Relaxed crystal structures

NaO2 (P21/c), relaxed in r2SCAN:
{"group": "P2_1/c", "cell": {"a": 5.437, "b": 5.384, "c": 5.45, "beta": 95.36}, "sites": [["Na", "2a", 0, 0, 0], ["Na", "2d", 0.5, 0, 0.5], ["O", "4e", 0.0689, 0.0747, 0.4367], ["O", "4e", 0.4238, 0.559, 0.4163]]}

NaCrO2 (Fd-3m), relaxed in r2SCAN:
{"group": "Fd-3m", "origin": 2, "cell": {"a": 8.604}, "sites": [["Na", "16c", 0, 0, 0], ["Cr", "16d", 0.5, 0.5, 0.5], ["O", "32e", 0.2656, 0.2656, 0.2656]]}

Na3Mn4O8 (C2/m), relaxed in r2SCAN:
{"group": "C2/m", "cell": {"a": 10.86, "b": 5.675, "c": 6.337, "beta": 121.9}, "sites": [["Na", "2a", 0, 0, 0], ["Na", "4e", 0.25, 0.25, 0], ["Mn", "2c", 0, 0, 0.5], ["Mn", "2d", 0, 0.5, 0.5], ["Mn", "4f", 0.25, 0.25, 0.5], ["O", "4i", 0.2132, 0, 0.6724], ["O", "4i", 0.252, 0, 0.3], ["O", "8j", 0.0007, 0.2465, 0.2998]]}

Na3Cr4O8 (R-3m), relaxed in r2SCAN:
{"group": "R-3m", "cell": {"a": 5.861, "c": 16.115}, "sites": [["Na", "9d", 0.5, 0, 0.5], ["Cr", "3a", 0, 0, 0], ["Cr", "9e", 0.5, 0, 0], ["O", "6c", 0, 0, 0.2678], ["O", "18h", 0.164, 0.836, 0.063]]}

Na4Cr5O10 (C2/m), relaxed in r2SCAN:
{"group": "C2/m", "cell": {"a": 5.106, "b": 14.696, "c": 5.611, "beta": 107.51}, "sites": [["Cr", "2a", 0, 0, 0], ["Cr", "4g", 0, 0.2017, 0], ["Cr", "4g", 0, 0.4003, 0], ["Na", "4h", 0, 0.0948, 0.5], ["Na", "4h", 0, 0.3085, 0.5], ["O", "4i", 0.7311, 0, 0.1849], ["O", "8j", 0.7348, 0.1991, 0.2004], ["O", "8j", 0.7258, 0.399, 0.1853]]}

Na3Cr4O8 (R3m), relaxed in r2SCAN:
{"group": "R3m", "cell": {"a": 5.841, "c": 16.441}, "sites": [["Cr", "3a", 0, 0, 0], ["Cr", "9b", 0.4997, 0.5003, -0.0084], ["Na", "9b", 0.5009, 0.4991, 0.1632], ["O", "3a", 0, 0, 0.3901], ["O", "3a", 0, 0, 0.5934], ["O", "9b", 0.8262, 0.1738, 0.0564], ["O", "9b", 0.1662, 0.8338, 0.9324]]}

Na3Cr4O8 (C2/m), relaxed in r2SCAN:
{"group": "C2/m", "cell": {"a": 10.214, "b": 5.9, "c": 5.606, "beta": 107.87}, "sites": [["Na", "2a", 0, 0, 0], ["Na", "4e", 0.25, 0.25, 0], ["Cr", "4h", 0, 0.2517, 0.5], ["Cr", "4i", 0.2521, 0, 0.5083], ["O", "4i", 0.1156, 0, 0.6982], ["O", "4i", 0.3832, 0, 0.3158], ["O", "8j", 0.136, 0.2445, 0.3136]]}
